Relaxed structures: Mg3Cu on amorphous ZrO2

The learned potential PET-MAD made the oxide and the electrode by melting and quenching. DFT then relaxed the atoms toward forces of 0.1 eV/Å.

A periodic stack of oxide and electrode (Cu15Mg44O84Zr42), relaxed in r2SCAN:
185
Lattice="10.5 0 0 0 10.5 0 0 0 25.4518" pbc="T T T"
Zr 6.489 8.245 0.137
Zr 7.926 1.364 0.38
Zr 4.067 3.236 0.49
Zr 4.24 10.441 0.465
O 0.814 5.064 0.684
O 7.688 3.492 0.826
O 6.48 10.375 0.809
O 2.151 2.586 1.003
O 6.087 6.418 1.147
Zr 10.396 6.696 1.106
O 4.625 8.512 1.097
O 10.077 2.442 1.227
O 8.187 8.239 1.291
O 2.423 10.408 1.533
O 4.705 1.663 1.76
O 4.015 4.779 1.846
O 2.077 7.392 1.786
O 0.086 10.3 1.917
O 8.992 5.519 2.214
Zr 4.053 6.957 2.27
Zr 8.499 9.85 2.428
O 7.823 1.498 2.588
Zr 1.186 1.716 2.551
Zr 8.7 3.431 2.583
O 10.267 7.709 3.027
Zr 1.54 8.951 3.03
Zr 5.867 1.179 3.463
O 3.581 8.546 3.648
O 10.397 2.939 3.708
O 6.011 3.274 3.744
O 6.72 9.843 3.674
O 2.637 2.796 3.84
Zr 4.092 4.251 3.877
O 5.289 6.171 3.929
Zr 8.971 6.466 4.048
O 1.595 0.304 4.1
O 2.747 5.763 4.136
O 9.373 10.117 4.413
O 8.35 4.41 4.479
O 4.284 0.689 4.831
O 7.735 7.674 5.089
O 1.473 8.464 5.247
O 10.396 5.857 5.291
O 6.938 1.355 5.365
Zr 10.257 3.673 5.615
Zr 5.853 6.965 5.648
Zr 3.63 9.339 5.555
Zr 7.615 9.926 5.573
Zr 2.851 2.002 5.736
Zr 6.771 3.418 5.74
O 4.433 3.41 5.768
Zr 1.86 6.337 5.787
Zr 0.383 10.321 5.854
O 0.693 1.857 6.023
O 3.828 7.217 6.229
O 5.724 9.066 6.241
O 1.622 4.304 6.424
O 6.551 5.366 6.571
O 2.448 0.099 6.675
O 8.65 3.185 6.686
O 9.173 10.034 6.926
Mg 3.67 7.179 8.264
Mg 5.627 9.538 8.317
Mg 8.491 2.58 8.505
Mg 1.895 4.153 8.461
Mg 6.894 5.446 8.567
Mg 5.142 2.403 8.651
Mg 2.618 10.393 8.767
Mg 9.025 10.035 8.884
Mg 0.997 7.629 9.219
Cu 0.583 1.827 9.436
Cu 6.985 0.865 9.731
Cu 2.903 2.219 10.007
Mg 4.391 4.945 10.176
Cu 4.754 0.46 10.469
Cu 0.521 10.107 10.461
Mg 9.81 4.399 10.601
Cu 6.735 9.159 10.6
Cu 9.075 1.541 10.786
Cu 6.483 6.713 10.882
Mg 6.967 3.449 10.983
Mg 9.003 7.845 10.975
Mg 4.279 8.286 11.082
Mg 1.942 5.475 11.806
Mg 0.969 2.536 11.922
Mg 2.652 0.212 12.06
Mg 4.26 2.676 12.166
Mg 1.304 8.234 12.179
Mg 6.681 0.76 12.371
Mg 9.687 10.435 12.782
Cu 8.883 2.721 12.921
Mg 8.152 5.512 12.881
Mg 5.145 5.496 12.971
Mg 6.916 8.276 13.056
Cu 6.511 3.183 13.519
Cu 0.073 4.504 13.525
Cu 9.639 7.876 13.503
Mg 3.758 7.996 14.248
Mg 2.651 4.163 14.261
Cu 1.281 6.603 14.403
Mg 0.773 1.833 14.718
Mg 4.1 0.845 14.89
Mg 1.092 9.276 14.944
Cu 9.388 6.3 15.143
Cu 5.915 9.353 15.178
Mg 7.161 1.161 15.289
Mg 8.232 3.91 15.308
Mg 6.452 6.719 15.548
Mg 5.218 3.829 15.648
Mg 8.484 8.928 15.624
Mg 0.555 4.499 16.177
Mg 3.258 6.04 16.696
Mg 0.661 7.476 17.145
Mg 9.575 1.943 17.216
Mg 2.896 2.739 17.267
Mg 8.845 5.672 17.529
Mg 2.435 9.932 17.711
Mg 5.824 9.18 17.891
Mg 5.858 1.979 18.089
Mg 6.062 5.241 18.257
O 2.506 6.729 18.506
O 10.149 6.755 18.807
O 7.484 8.513 18.914
O 3.992 9.173 18.898
O 4.101 1.946 19.026
O 2.207 3.623 18.95
O 6.202 0.321 19.223
O 9.312 1.671 19.214
Zr 1.051 5.352 19.273
O 6.199 3.484 19.445
O 1.884 0.305 19.539
Zr 8.17 10.385 19.496
Zr 8.233 3.605 19.651
Zr 0.907 2.216 19.823
O 5.133 5.923 19.904
Zr 4.079 3.805 20.131
Zr 8.53 7.221 20.108
Zr 3.708 7.36 20.076
O 9.715 9.074 20.114
Zr 4.101 0.328 20.286
O 10.335 3.993 20.613
O 2.611 5.352 20.819
O 7.881 5.331 20.881
Zr 0.868 9.678 21.069
O 2.151 8.109 21.214
O 2.754 2.546 21.301
O 4.822 9.082 21.356
O 8.034 0.079 21.515
O 0.241 1.186 21.459
O 7.127 7.817 21.637
O 8.124 2.774 21.74
O 5.224 1.207 21.924
O 4.948 4.146 22.035
O 9.675 6.72 22.034
O 2.764 10.422 22.009
Zr 6.193 6.054 22.135
O 4.257 6.782 22.217
Zr 9.372 4.584 22.417
Zr 6.44 9.746 22.511
Zr 9.307 1.156 22.913
Zr 6.318 2.794 22.941
Zr 2.694 5.356 22.903
O 0.004 9.559 22.938
Zr 3.39 8.574 23.041
Zr 2.905 1.61 23.118
O 0.762 4.738 23.234
O 7.409 4.669 23.262
Zr 9.415 7.901 23.639
O 7.223 1.15 23.768
O 9.5 3.018 23.893
O 2.389 7.024 23.864
O 7.749 8.922 23.953
O 1.17 1.488 24.1
O 6.243 6.731 24.083
O 5.124 9.317 24.077
O 2.858 3.705 24.213
O 2.69 9.864 24.529
O 4.317 1.545 24.577
O 5.629 3.813 24.758
O 9.45 0.434 24.855
O 9.001 6.239 24.887
Zr 0.74 3.439 25.029
Zr 7.116 5.22 25.334
O 0.174 8.287 25.259
Zr 0.827 10.204 25.348

A periodic stack of oxide and electrode (Cu15Mg44O84Zr42), relaxed in r2SCAN:
185
Lattice="10.5 0 0 0 10.5 0 0 0 26.8264" pbc="T T T"
O 3.804 2.903 -0.002
O 4.479 9.969 0.001
Zr 1.525 5.308 0.054
Zr 3.468 8.283 0.062
Zr 7.731 2.282 0.208
O 0.473 0.622 0.351
Zr 1.916 2.029 0.657
O 4.607 6.554 0.73
O 5.861 1.455 0.776
O 8.342 0.437 0.859
O 6.433 4.092 1.053
O 2.137 7.004 1.171
O 6.481 8.816 1.294
O 7.831 6.433 1.393
O 1.699 3.871 1.527
O 10.436 5.804 1.564
Zr 4.8 3.182 1.792
O 9.216 8.765 1.79
O 3.406 1.115 1.852
Zr 8.784 4.704 2.091
Zr 5.272 10.393 2.101
Zr 9.879 0.366 2.199
O 8.591 2.563 2.184
O 3.825 8.834 2.291
Zr 0.377 7.538 2.51
O 0.99 1.699 2.7
O 0.969 9.538 2.71
O 3.707 4.627 2.846
Zr 3.863 6.719 2.842
Zr 7.467 7.93 2.928
O 5.903 6.607 3.123
O 5.46 1.988 3.238
Zr 2.42 0.292 3.523
O 6.713 9.857 3.483
Zr 1.626 3.696 3.618
O 10.107 3.972 3.643
O 1.883 6.922 3.793
O 7.535 4.475 3.902
O 9.357 7.157 3.889
O 9.212 0.636 4.103
O 2.858 2.289 4.363
Zr 8.512 2.594 4.373
O 4.186 10.479 4.564
O 4.185 6.564 4.939
Zr 6.179 5.686 5.008
O 7.128 7.87 5.005
Zr 4.813 2.238 5.236
O 1.601 10.382 5.349
O 6.904 1.571 5.449
O 1.706 4.616 5.514
Zr 6.895 9.987 5.514
O 5.225 4.084 5.654
Zr 2.283 6.563 5.745
O 9.874 2.431 5.892
Zr 8.955 7.385 6.004
Zr 10.361 0.435 6.194
O 0.44 7.339 6.34
O 8.788 9.461 6.312
O 7.544 5.928 6.532
Zr 3.516 10.018 6.535
O 5.488 9.612 6.768
Mg 0.534 3.717 6.883
O 3.986 1.5 6.957
O 2.882 8.123 6.953
Mg 1.186 8.43 7.984
Cu 0.828 0.439 8.493
Mg 7.481 5.883 8.494
Mg 2.926 1.929 8.603
Mg 10.338 5.83 9.091
Mg 9.148 9.631 9.219
Mg 10.424 2.646 9.645
Mg 2.516 4.74 10.275
Cu 8.517 7.304 10.47
Cu 0.408 8.087 10.49
Mg 2.986 7.876 10.728
Mg 1.159 0.167 10.981
Mg 5.496 6.109 11.03
Mg 6.442 9.088 10.953
Mg 4.974 2.986 11.177
Mg 8.154 4.543 11.186
Mg 0.146 6.057 12.031
Mg 7.295 1.52 12.403
Mg 9.436 9.198 12.43
Mg 3.743 10.482 12.408
Cu 4.741 7.968 12.659
Mg 10.115 2.852 12.751
Cu 1.545 8.666 12.839
Mg 2.508 2.769 12.891
Mg 7.501 7.04 13.085
Mg 2.853 6.255 13.281
Cu 1.177 0.455 13.517
Cu 4.986 2.08 13.686
Mg 6.483 4.235 13.745
Cu 9.098 5.026 13.928
Mg 5.873 9.809 14.098
Cu 1.037 4.642 14.204
Mg 9.179 0.77 14.474
Cu 3.29 8.747 14.575
Mg 10.436 7.162 14.659
Cu 0.863 2.305 15.058
Mg 5.211 6.87 15.098
Mg 3.309 0.837 15.206
Cu 8.502 3.252 15.413
Mg 3.455 4.008 15.403
Mg 8.023 8.896 15.664
Mg 6.607 1.5 15.792
Mg 0.817 9.714 15.792
Cu 6.017 4.12 16.225
Mg 7.96 5.907 16.217
Mg 2.263 6.949 16.435
Mg 0.071 4.463 16.583
Cu 9.709 1.651 16.768
Cu 9.851 7.897 17.074
Mg 4.963 9.396 17.162
Mg 1.586 1.795 17.588
Mg 4.524 2.455 17.806
Mg 7.813 3.211 17.947
Mg 5.105 5.879 17.952
Mg 2.41 4.532 18.532
Mg 7.627 8.277 18.675
Mg 9.957 10.111 18.689
Mg 0.068 6.586 18.954
Zr 6.272 0.75 19.692
O 8.076 10.108 19.662
O 7.561 2.415 19.766
O 5.191 6.066 19.976
O 4.825 2.163 20.529
O 2.633 4.505 20.537
Zr 4.633 4.247 20.727
O 0.924 6.689 20.712
O 7.416 7.764 20.722
O 0.148 9.777 20.724
Zr 5.251 7.921 20.855
O 0.023 2.744 21.065
O 5.334 10.02 21.072
O 9.177 4.952 21.171
Zr 8.441 2.975 21.449
Zr 0.817 4.679 21.37
Zr 8.704 9.431 21.488
O 6.665 4.465 21.819
Zr 1.513 8.359 21.778
O 2.552 10.278 21.757
O 3.486 7.66 21.889
Zr 0.821 1.014 21.99
Zr 7.885 6.231 22.136
Zr 4.205 0.977 22.248
O 9.058 0.963 22.206
O 2.496 2.265 22.293
O 9.471 7.675 22.329
O 6.45 1.808 22.595
O 4.209 4.728 22.771
O 5.966 7.266 22.804
O 7.543 9.591 23.155
O 0.746 4.231 23.372
O 1.552 6.999 23.409
O 0.547 9.453 23.359
O 8.271 3.303 23.531
Zr 5.946 3.685 23.691
Zr 3.537 6.404 23.704
O 0.71 1.539 23.927
O 8.788 5.887 23.947
Zr 7.782 1.075 23.972
O 4.264 2.449 24.037
O 4.754 10.392 23.975
Zr 2.254 3.031 24.261
Zr 10.224 7.422 24.286
Zr 6.001 8.761 24.297
Zr 9.645 4.053 24.917
O 4.317 7.698 25.035
O 6.011 5.105 25.05
O 2.772 5.18 25.181
O 6.481 2.332 25.261
Zr 0.805 10.399 25.263
O 9.027 1.84 25.455
O 9.659 8.953 25.546
O 6.935 10.297 25.497
O 2.539 1.152 25.587
O 0.091 5.931 25.654
O 7.044 7.642 25.702
Zr 4.73 1.2 25.768
O 1.883 8.816 25.827
O 0.957 3.38 25.952
O 8.739 4.144 26.771
Zr 6.349 5.969 26.822
Zr 8.035 9.107 26.82

A periodic stack of oxide and electrode (Cu15Mg44O84Zr42), relaxed in r2SCAN:
185
Lattice="10.5 0 0 0 10.5 0 0 0 26.4211" pbc="T T T"
Zr 6.864 5.819 0.401
Zr 3.512 7.415 0.442
Zr 8.905 9.07 0.393
O 4.751 9.081 0.54
O 2.528 0.624 0.666
O 8.441 2.317 0.668
Zr 9.697 4.102 0.719
O 0.93 2.775 0.803
Zr 6.345 2.379 1.021
O 10.369 0.035 1.138
O 7.299 7.862 1.137
O 1.831 8.366 1.117
O 5.072 6.409 1.325
O 0.661 5.129 1.556
O 5.257 0.823 1.664
O 9.81 7.909 1.715
O 6.144 4.279 1.773
O 3.111 4.016 1.932
O 7.853 10.204 1.897
O 8.344 5.438 1.971
Zr 1.845 10.096 2.245
Zr 5.927 9.49 2.263
Zr 0.958 6.849 2.467
Zr 9.187 1.226 2.582
O 3.079 6.875 2.653
O 9.659 3.279 2.799
Zr 4.41 5.211 2.85
O 7.273 2.126 3.077
Zr 1.422 3.281 3.078
Zr 8.258 7.315 3.127
O 3.675 9.656 3.25
O 0.71 1.026 3.317
Zr 7.612 4.141 3.484
O 3.045 2.096 3.712
O 6.231 8.015 3.656
O 1.295 8.602 3.848
O 10.078 6.668 3.889
O 5.549 4.042 4.097
O 1.665 5.054 4.112
O 6.062 0.06 4.253
O 9.046 0.918 4.635
O 7.671 5.878 4.558
Zr 3.31 7.835 4.602
Zr 4.021 0.762 4.713
O 8.581 8.594 4.727
O 4.239 6.021 4.854
O 0.749 2.964 5.119
Zr 7.181 1.502 5.309
O 7.842 3.487 5.462
Zr 10.494 7.974 5.483
Zr 0.437 0.977 5.581
Zr 6.636 8.774 5.634
O 2.402 0.279 5.816
O 4.493 8.948 5.838
O 5.153 2.111 5.856
Zr 4.787 4.213 5.964
Zr 1.068 4.702 6.064
O 2.001 7.598 6.128
O 10.044 6.133 6.397
Zr 8.055 5.341 6.59
O 10.497 9.715 6.576
O 7.136 10.465 6.674
O 2.932 4.307 6.792
O 7.266 7.33 6.89
Mg 2.794 9.262 7.223
O 6.109 4.782 7.282
Mg 9.833 2.947 8.48
Mg 7.484 0.496 8.568
Mg 0.018 10.176 8.55
Mg 2.786 3.985 8.751
Mg 7.374 7.629 8.83
Mg 4.097 0.952 9.129
Mg 6.083 4.563 9.307
Mg 1.68 7.044 9.597
Cu 2.199 9.664 9.906
Mg 9.098 5.567 10.096
Mg 4.531 8.425 10.169
Mg 1.492 1.784 10.372
Cu 1.052 4.443 10.449
Cu 4.077 3.032 10.787
Cu 6.487 6.666 11.028
Mg 6.274 1.739 11.081
Mg 10.313 8.712 11.247
Mg 9.105 0.929 11.319
Mg 7.135 9.236 11.305
Mg 3.812 5.708 11.402
Mg 3.752 0.335 11.983
Cu 2.479 8.381 11.977
Mg 9.894 3.535 12.297
Mg 0.888 6.142 12.303
Mg 6.6 4.494 12.451
Mg 2.405 3.471 12.868
Mg 8.49 6.764 12.916
Mg 1.137 0.205 13.011
Mg 5.292 7.725 13.141
Cu 7.613 2.208 13.233
Cu 4.838 2.616 13.156
Mg 5.979 0.27 13.776
Mg 8.815 9.575 13.816
Cu 4.552 5.185 13.924
Cu 2.854 6.901 13.859
Cu 0.662 8.147 13.883
Cu 9.684 1.5 14.021
Cu 3.1 1.376 14.491
Mg 3.291 9.354 14.836
Cu 6.282 3.38 14.885
Mg 8.829 4.079 14.962
Mg 1.211 5.413 15.151
Mg 0.92 2.556 15.423
Mg 6.664 5.996 15.386
Mg 3.708 3.65 15.666
Mg 9.465 7.263 15.816
Mg 0.512 10.214 15.779
Mg 7.918 1.314 15.928
Cu 5.144 1.417 15.92
Cu 1.545 7.751 16.152
Mg 3.882 6.654 16.288
Mg 6.361 9.118 16.288
Mg 2.972 1.426 17.433
Mg 6.204 3.642 17.397
Mg 9.058 9.537 18.058
Mg 1.26 5.818 18.315
Mg 1.763 8.863 18.458
Mg 7.765 6.755 18.68
O 2.947 1.66 19.478
O 0.185 9.715 19.52
O 1.03 4.23 19.558
O 3.367 9.113 19.637
O 1.457 7.257 19.779
O 9.338 5.971 19.889
Zr 5.72 4.869 20.166
O 3.639 5.354 20.19
O 6.207 6.894 20.165
O 8.822 1.976 20.412
Zr 4.008 0.278 20.537
Zr 2.641 3.512 20.538
Zr 9.602 4.033 20.508
Zr 10.048 7.807 20.561
O 6.085 0.314 20.715
O 7.445 4.033 20.79
Zr 3.353 7.333 20.797
Zr 10.24 0.59 20.938
O 4.968 3.008 20.885
Zr 6.795 8.794 20.926
O 8.734 9.564 21.194
Zr 6.955 2.114 21.422
O 0.736 2.41 21.477
O 4.716 8.682 21.773
O 2.913 0.426 22.111
O 2.345 4.318 22.398
O 9.722 4.461 22.421
O 2.201 7.594 22.424
O 9.701 7.549 22.539
O 0.347 10.056 22.566
O 8.226 0.974 22.913
O 4.59 6.278 22.865
O 7.054 8.718 23.005
O 6.599 2.864 23.289
Zr 0.773 3.386 23.337
O 7.48 5.704 23.33
Zr 9.003 9.448 23.411
Zr 2.382 9.486 23.417
Zr 5.261 8.055 23.778
Zr 5.859 4.705 23.933
Zr 9.272 6.104 23.94
Zr 2.73 5.906 23.95
O 0.77 5.28 24.274
O 4.346 9.962 24.297
O 3.92 4.348 24.55
Zr 7.89 1.952 24.711
O 3.269 7.782 24.743
O 1.917 2.421 24.804
O 9.847 2.743 24.871
O 9.03 8.051 24.998
O 1.4 10.073 24.963
O 9.142 0.156 25.228
O 5.835 6.634 25.203
O 6.433 1.013 25.73
O 6.724 3.918 25.674
Zr 0.563 1.13 25.873
O 8.855 5.47 25.884
Zr 4.376 0.444 26.108
O 2.673 5.715 26.135
Zr 2.832 3.636 26.295
O 4.442 2.517 26.41
